Relaxed point defects in InGa3Sb4 (Pmn21)

Each is one defect in a periodic cell, named by the atoms that it adds and removes. Nearby atoms may have rearranged, and its site needn't be the most stable one. Unless it was free, the lattice is the bulk crystal's, which may come from another functional.

One interstitial In atom (Ga18In7Sb24, charge +1), relaxed in r2SCAN:
49
Lattice="0 7.6121 -7.2498 8.7854 0 -7.2498 -8.7854 -7.6121 -7.2498" pbc="T T T"
Sb -0.023 -1.332 -18.971
Ga -0.008 1.191 -18.194
Sb 0.013 -6.235 -15.481
Sb -2.313 -2.613 -15.49
Sb 0.012 1.292 -15.45
Sb 6.509 5.035 -15.511
Sb -4.378 1.224 -15.315
Sb 4.406 1.28 -15.327
Ga -4.405 -1.318 -14.563
Ga -2.185 -5.086 -14.547
In -0.01 -1.387 -14.494
Ga -2.21 2.531 -14.524
Ga 2.224 2.542 -14.497
Sb -2.134 -5.051 -11.879
Sb 2.111 -5.003 -11.881
Sb -4.512 -1.355 -11.911
Sb 4.49 -1.336 -11.892
Sb -2.106 2.568 -11.867
Sb 6.699 2.568 -11.872
Sb 2.118 2.559 -11.85
Sb 4.404 6.196 -11.847
Sb -0.01 -1.214 -11.679
Ga -2.344 -2.479 -10.958
In -4.422 -6.377 -10.884
Ga -6.634 -2.587 -10.898
Ga 2.309 -2.456 -10.933
In -4.411 1.285 -10.887
Ga -0.01 1.332 -10.884
In 4.419 1.297 -10.874
Ga 2.191 5.042 -10.927
Ga 6.571 5.024 -10.896
In -0.011 -3.735 -9.703
Sb 2.298 5.019 -8.274
Sb -6.481 -2.602 -8.244
Sb -2.351 -2.542 -8.212
Sb 2.353 -2.546 -8.186
Sb 0.011 1.413 -8.234
Sb 4.406 1.259 -8.06
Ga -6.565 -5.08 -7.295
Ga -4.455 -1.243 -7.266
Ga -2.189 2.567 -7.283
Ga 2.221 2.563 -7.278
In 0.02 6.322 -7.295
Ga 4.476 -1.26 -7.244
In -0.002 -1.217 -7.229
Sb 2.108 2.563 -4.618
Sb 0.015 -1.246 -4.416
Ga -2.164 -2.566 -3.663
Ga -0.001 1.302 -3.638

In in place of one Sb atom (Ga18In7Sb23, charge -1, atomic moments summing to 0.6 μB), relaxed in r2SCAN:
48
Lattice="0 7.6121 -7.2498 8.7854 0 -7.2498 -8.7854 -7.6121 -7.2498" pbc="T T T"
Sb -0.023 -1.238 -18.909
Ga 0.003 1.335 -18.154
Sb 0.019 -6.212 -15.458
Sb -2.253 -2.569 -15.493
Sb 2.273 -2.557 -15.489
Sb 0.023 1.378 -15.496
Sb 6.511 5.037 -15.461
Sb -4.362 1.249 -15.277
Sb 4.402 1.23 -15.296
Ga -2.19 -5.045 -14.519
Ga -4.361 -1.318 -14.508
Ga 2.214 2.541 -14.489
Ga -2.15 2.55 -14.494
In 0.008 -1.256 -14.389
Sb -2.099 -5.008 -11.854
Sb -4.411 -1.435 -11.851
Sb 2.134 -5.016 -11.845
Sb 4.399 -1.411 -11.82
Sb 2.065 2.547 -11.825
Sb -2.118 2.602 -11.823
Sb 6.666 2.558 -11.835
Sb 4.389 6.204 -11.832
In 0.011 -1.235 -11.645
Ga -6.629 -2.554 -10.885
Ga -2.193 -2.497 -10.883
Ga 2.122 -2.503 -10.891
In -4.409 1.227 -10.89
In 4.354 1.246 -10.868
Ga 2.16 5.045 -10.872
Ga 6.566 5.037 -10.882
In -4.386 -6.353 -10.848
Ga -0.083 1.265 -10.842
Sb -2.303 -2.586 -8.219
Sb 2.326 -2.609 -8.216
Sb 0.005 1.417 -8.194
Sb 2.298 5.03 -8.209
Sb 4.408 1.236 -8.039
Ga -6.55 -5.028 -7.257
In 0.022 -1.28 -7.278
Ga -4.393 -1.319 -7.232
Ga 4.398 -1.32 -7.236
Ga -2.203 2.541 -7.248
Ga 2.23 2.548 -7.238
In 0.012 6.353 -7.231
Sb 2.114 2.572 -4.582
Sb 0.012 -1.248 -4.434
Ga -2.198 -2.514 -3.63
Ga -0.013 1.295 -3.621

Sb in place of one Ga atom (Ga35In12Sb49, charge +2), relaxed in r2SCAN:
96
Lattice="8.7854 7.6121 -7.2498 -8.7854 7.6121 -7.2498 0 15.2241 7.2498" pbc="T T T"
Sb 0.008 13.801 -11.711
Sb 0.006 16.512 -10.859
Ga -2.262 12.628 -10.839
Ga 2.278 12.625 -10.841
Sb 0.008 9.011 -8.199
Sb -2.29 12.629 -8.191
Sb 2.309 12.627 -8.193
Sb -2.267 20.279 -8.184
Sb 2.289 20.282 -8.186
Sb 0.008 24.244 -8.208
Sb -4.374 8.835 -8.033
Sb 4.392 8.836 -8.031
Sb 4.42 16.449 -8.013
Sb -4.401 16.452 -8.016
Sb 0.011 16.63 -8.011
Ga -6.565 10.167 -7.318
Ga 6.587 10.168 -7.32
In 0.009 29.185 -7.326
Ga -2.193 10.156 -7.238
Ga 2.209 10.155 -7.238
Ga -4.389 13.917 -7.235
In 0.011 13.893 -7.208
Ga 4.405 13.913 -7.233
Ga -2.269 17.826 -7.219
Ga 2.293 17.831 -7.22
In 0.009 21.613 -7.209
Sb -4.369 6.205 -4.592
Sb 4.381 6.208 -4.591
Sb -2.095 10.206 -4.578
Sb 2.107 10.206 -4.579
Sb -6.532 10.292 -4.622
Sb 6.546 10.297 -4.624
Sb -4.377 13.821 -4.575
Sb 4.39 13.82 -4.573
Sb -6.665 17.813 -4.581
Sb -2.111 17.813 -4.562
Sb 2.121 17.813 -4.563
Sb 6.676 17.813 -4.579
Sb -4.386 21.436 -4.583
Sb 4.398 21.434 -4.578
Sb -2.102 25.406 -4.579
Sb 2.113 25.404 -4.587
Sb 0.006 6.39 -4.411
Sb 0.007 13.991 -4.386
Sb 0.006 21.608 -4.39
Ga -2.162 5.056 -3.629
Ga 2.177 5.056 -3.63
In -4.32 8.82 -3.574
In 4.339 8.824 -3.576
Ga 0.007 8.92 -3.618
Ga -2.176 12.668 -3.603
Ga 2.192 12.667 -3.603
Ga -6.604 12.758 -3.58
Ga 6.622 12.76 -3.579
In -4.396 16.476 -3.597
Ga 0.005 16.537 -3.619
In 4.409 16.476 -3.596
Ga -6.586 20.283 -3.633
Ga -2.183 20.296 -3.615
Ga 2.197 20.295 -3.614
Ga 6.604 20.283 -3.629
In -4.394 24.08 -3.612
Ga 0.007 24.143 -3.608
In 4.405 24.08 -3.61
Sb 0.01 1.396 -0.967
Sb -2.272 5.042 -0.965
Sb 2.291 5.042 -0.966
Sb 0.01 9.018 -0.959
Sb 0.007 16.626 -0.957
Sb -6.478 20.237 -0.968
Sb 6.497 20.236 -0.964
Sb -2.268 20.251 -0.952
Sb 2.289 20.251 -0.952
Sb -2.272 12.642 -0.944
Sb 2.293 12.644 -0.947
Sb -4.38 16.46 -0.774
Sb 4.397 16.463 -0.773
In 0.01 6.376 0.006
Ga -2.182 10.176 0.011
Ga 2.2 10.178 0.009
Ga -4.372 13.929 0.014
Ga 4.393 13.931 0.008
In 0.01 13.981 0.021
Ga -6.57 17.774 -0.001
Ga -2.193 17.782 0.009
Ga 2.207 17.782 0.007
Ga 6.589 17.774 0.007
Ga -4.383 21.521 -0.006
Ga 4.401 21.523 -0.004
In 0.01 21.587 0.015
Sb -2.106 17.81 2.674
Sb 2.117 17.812 2.672
Sb 0.008 6.421 2.833
Sb 0.008 13.988 2.85
Ga 0.006 8.954 3.633
Ga 0.007 16.532 3.609

Sb in place of one In atom (Ga36In11Sb49, charge +2), relaxed in r2SCAN:
96
Lattice="8.7854 7.6121 -7.2498 -8.7854 7.6121 -7.2498 0 15.2241 7.2498" pbc="T T T"
Sb -0.006 13.993 -11.642
Ga -2.189 12.664 -10.877
Ga 2.179 12.663 -10.874
Ga -0.004 16.525 -10.854
Sb -0.002 9.031 -8.203
Sb -2.294 12.634 -8.209
Sb 2.294 12.635 -8.208
Sb -0.002 16.62 -8.2
Sb -2.272 20.262 -8.21
Sb 2.271 20.262 -8.209
Sb -0.002 24.23 -8.211
Sb -4.397 8.865 -8.036
Sb 4.393 8.866 -8.036
Sb -4.374 16.469 -8.038
Sb 4.37 16.469 -8.039
Ga -6.61 10.128 -7.216
Ga 6.609 10.126 -7.215
Ga -2.205 10.171 -7.237
Ga 2.202 10.171 -7.239
Ga -4.36 13.964 -7.207
In 0 13.978 -7.23
Ga 4.361 13.966 -7.205
Ga -2.19 17.791 -7.24
Ga 2.187 17.79 -7.241
In -0.001 21.598 -7.21
In 0 29.179 -7.22
Sb -4.406 6.216 -4.575
Sb 4.394 6.216 -4.577
Sb -6.684 10.184 -4.567
Sb -2.116 10.206 -4.57
Sb 2.108 10.206 -4.572
Sb 6.673 10.183 -4.567
Sb -4.378 13.842 -4.559
Sb 4.366 13.843 -4.557
Sb -6.656 17.831 -4.558
Sb -2.113 17.823 -4.578
Sb 2.098 17.821 -4.579
Sb 6.645 17.83 -4.557
Sb -4.395 21.441 -4.582
Sb 4.378 21.438 -4.583
Sb -2.11 25.422 -4.583
Sb 2.101 25.421 -4.584
Sb -0.006 6.385 -4.432
Sb -0.006 14.007 -4.405
Sb -0.007 21.612 -4.387
Ga -2.179 5.072 -3.671
Ga 2.17 5.072 -3.674
Ga -0.002 8.906 -3.662
In -4.388 8.859 -3.612
In 4.378 8.859 -3.611
Ga -6.546 12.642 -3.627
Ga 6.54 12.642 -3.629
Ga -2.171 12.674 -3.618
Ga 2.161 12.672 -3.617
In -4.378 16.491 -3.58
Ga -0.006 16.547 -3.62
In 4.367 16.493 -3.58
Ga -6.6 20.313 -3.612
Ga -2.194 20.291 -3.617
Ga 2.18 20.288 -3.616
Ga 6.589 20.314 -3.614
In -4.385 24.089 -3.617
In 4.378 24.086 -3.618
Ga -0.004 24.155 -3.617
Sb -0.001 1.375 -0.963
Sb -2.33 5.012 -0.963
Sb 2.329 5.014 -0.966
Sb -0.001 9.061 -0.955
Sb -2.259 12.63 -0.956
Sb 2.259 12.633 -0.956
Sb -0.002 16.64 -0.955
Sb -2.291 20.262 -0.951
Sb 2.291 20.261 -0.951
Sb 6.501 20.251 -0.951
Sb -6.501 20.251 -0.95
Sb -4.381 16.455 -0.762
Sb 4.38 16.454 -0.762
Sb 0.001 6.365 0.02
Ga -2.265 10.171 0.046
Ga 2.263 10.174 0.046
Ga -4.387 13.91 0.002
Ga 4.388 13.91 0.002
In -0.001 14.002 0.028
Ga -6.577 17.777 0.001
Ga -2.201 17.793 0.014
Ga 2.2 17.791 0.011
Ga 6.575 17.778 0.002
Ga -4.4 21.54 0.005
Ga 4.4 21.541 0.004
In 0 21.597 -0.022
Sb -2.118 17.809 2.683
Sb 2.108 17.809 2.68
Sb -0.004 6.391 2.908
Sb -0.006 14.003 2.852
Ga -0.005 8.998 3.622
Ga -0.003 16.54 3.626

Ga in place of one Sb atom (Ga37In12Sb47, charge -2), relaxed in r2SCAN:
96
Lattice="8.7854 7.6121 -7.2498 -8.7854 7.6121 -7.2498 0 15.2241 7.2498" pbc="T T T"
Sb -0.002 14.012 -11.658
Ga -2.186 12.677 -10.881
Ga 2.182 12.676 -10.88
Ga -0.001 16.569 -10.895
Sb 0 9.011 -8.204
Sb -2.28 12.649 -8.213
Sb 2.286 12.648 -8.213
Sb 0.002 16.638 -8.215
Sb -2.283 20.246 -8.246
Sb 2.288 20.248 -8.247
Sb 0 24.233 -8.249
Sb -4.394 8.849 -8.029
Sb 4.398 8.849 -8.03
Sb -4.393 16.455 -8.029
Sb 4.396 16.453 -8.029
Ga 2.213 17.801 -7.253
In 0.002 21.581 -7.267
Ga -6.577 10.192 -7.235
Ga -2.204 10.177 -7.243
Ga 2.207 10.177 -7.246
Ga 6.581 10.19 -7.233
Ga -4.406 13.909 -7.245
Ga 4.412 13.906 -7.243
In 0.003 13.99 -7.24
Ga -2.208 17.8 -7.248
In 0.002 29.202 -7.24
Sb -4.39 6.21 -4.585
Sb 4.382 6.209 -4.584
Sb -6.67 10.249 -4.569
Sb -2.115 10.199 -4.577
Sb 2.111 10.198 -4.58
Sb 6.664 10.248 -4.568
Sb -4.422 13.8 -4.579
Sb 4.421 13.8 -4.578
Sb -6.717 17.793 -4.573
Sb -2.123 17.803 -4.578
Sb 2.114 17.804 -4.583
Sb 6.704 17.794 -4.574
Sb -4.395 21.439 -4.584
Sb 4.388 21.44 -4.585
Sb -2.11 25.425 -4.578
Sb 2.104 25.424 -4.578
Sb -0.004 6.379 -4.4
Sb 0 13.994 -4.406
Sb -0.004 21.603 -4.424
Ga -6.77 12.798 -3.691
Ga 6.772 12.797 -3.692
Ga -2.193 5.054 -3.599
Ga 2.187 5.052 -3.601
In -4.418 8.869 -3.614
Ga -0.001 8.93 -3.611
In 4.413 8.868 -3.613
Ga -2.204 12.686 -3.638
Ga 2.204 12.685 -3.639
In -4.42 16.461 -3.635
Ga -0.002 16.539 -3.626
In 4.409 16.461 -3.634
Ga -6.594 20.259 -3.637
Ga -2.187 20.279 -3.632
Ga 2.18 20.28 -3.632
Ga 6.587 20.26 -3.636
In -4.392 24.086 -3.607
Ga -0.002 24.138 -3.621
In 4.388 24.088 -3.608
Sb 0.002 8.962 -0.956
Sb -2.283 12.633 -0.964
Sb 2.289 12.633 -0.965
Sb -0.001 16.618 -0.958
Sb -6.504 20.24 -0.962
Sb -2.28 20.248 -0.96
Sb 2.284 20.247 -0.96
Sb 6.507 20.239 -0.96
Sb 0.002 1.406 -0.949
Sb -2.233 5.053 -0.946
Sb 2.239 5.055 -0.949
Sb -4.402 16.449 -0.79
Sb 4.401 16.448 -0.79
Ga -2.186 10.157 0.008
Ga 2.189 10.16 0.009
Ga -4.406 13.902 -0.005
Ga 4.411 13.9 -0.004
In 0.003 13.962 0.009
Ga -6.601 17.761 0.003
Ga -2.211 17.772 0.004
Ga 2.212 17.771 0.002
Ga 6.602 17.759 0.003
Ga -4.396 21.527 -0.002
Ga 4.399 21.528 -0.001
In 0.002 21.586 0.023
In 0.004 6.373 0.277
Sb -2.11 17.808 2.67
Sb 2.106 17.808 2.667
Sb -0.004 13.984 2.846
Ga 0.001 6.388 2.889
Ga -0.009 8.726 3.554
Ga 0 16.526 3.634

In in place of one Sb atom (Ga36In13Sb47, charge -2), relaxed in r2SCAN:
96
Lattice="8.7854 7.6121 -7.2498 -8.7854 7.6121 -7.2498 0 15.2241 7.2498" pbc="T T T"
Sb -0.003 14.013 -11.651
Ga -2.185 12.68 -10.873
Ga 2.178 12.677 -10.872
Ga 0 16.564 -10.884
Sb -0.001 9.008 -8.201
Sb -2.28 12.652 -8.209
Sb 2.285 12.652 -8.209
Sb -0.001 16.639 -8.206
Sb -2.301 20.23 -8.218
Sb 2.305 20.234 -8.214
Sb -0.002 24.256 -8.215
Sb -4.397 8.85 -8.024
Sb 4.396 8.851 -8.024
Sb -4.397 16.45 -8.021
Sb 4.394 16.448 -8.02
In 0 21.581 -7.283
Ga -6.579 10.188 -7.228
Ga -2.206 10.179 -7.246
Ga 2.206 10.179 -7.248
Ga 6.581 10.188 -7.231
Ga -4.407 13.904 -7.24
Ga 4.413 13.902 -7.238
In 0.002 13.991 -7.238
Ga -2.211 17.788 -7.227
Ga 2.21 17.788 -7.23
In 0.002 29.206 -7.232
Sb -4.389 6.187 -4.592
Sb 4.379 6.187 -4.593
Sb -6.648 10.207 -4.561
Sb -2.121 10.199 -4.582
Sb 2.115 10.199 -4.584
Sb 6.641 10.198 -4.564
Sb -4.39 13.793 -4.574
Sb 4.385 13.789 -4.572
Sb -6.702 17.831 -4.575
Sb -2.131 17.797 -4.561
Sb 2.113 17.798 -4.565
Sb 6.684 17.832 -4.574
Sb -4.388 21.458 -4.574
Sb 4.375 21.459 -4.571
Sb -2.11 25.433 -4.567
Sb 2.1 25.43 -4.568
Sb -0.004 6.378 -4.392
Sb -0.002 13.998 -4.406
Sb -0.006 21.6 -4.432
Ga 6.667 12.713 -3.655
Ga -2.196 5.035 -3.62
Ga 2.189 5.034 -3.619
In -4.4 8.834 -3.607
In 4.392 8.832 -3.607
Ga -0.002 8.941 -3.629
Ga -6.667 12.723 -3.647
Ga -2.185 12.685 -3.634
Ga 2.181 12.682 -3.634
In -4.431 16.454 -3.626
Ga -0.007 16.537 -3.616
In 4.415 16.452 -3.628
Ga -6.581 20.282 -3.63
Ga -2.187 20.281 -3.63
Ga 2.175 20.281 -3.628
Ga 6.57 20.283 -3.629
In -4.389 24.098 -3.597
Ga -0.004 24.135 -3.619
In 4.383 24.101 -3.596
Sb -2.252 5.039 -0.972
Sb 2.258 5.038 -0.972
Sb -0.001 8.989 -0.982
Sb -2.285 12.639 -0.961
Sb 2.287 12.639 -0.961
Sb -0.001 16.615 -0.953
Sb -6.504 20.247 -0.957
Sb -2.277 20.248 -0.958
Sb 2.28 20.247 -0.958
Sb 6.506 20.247 -0.955
Sb 0.001 1.406 -0.947
Sb -4.407 16.45 -0.785
Sb 4.406 16.448 -0.786
Ga -2.19 10.163 0.007
Ga 2.187 10.164 0.007
Ga -4.402 13.909 0.011
Ga 4.406 13.906 0.009
In 0.001 13.961 0.019
Ga -6.596 17.774 0.017
Ga -2.213 17.768 0
Ga 2.213 17.767 -0.001
Ga 6.593 17.774 0.019
Ga -4.394 21.528 -0.002
Ga 4.396 21.529 -0.003
In 0.002 21.585 0.031
In 0.004 6.375 0.146
Sb -2.11 17.794 2.662
Sb 2.103 17.794 2.661
In -0.002 6.391 2.889
Sb -0.006 13.981 2.855
Ga -0.011 8.859 3.603
Ga -0.003 16.522 3.634
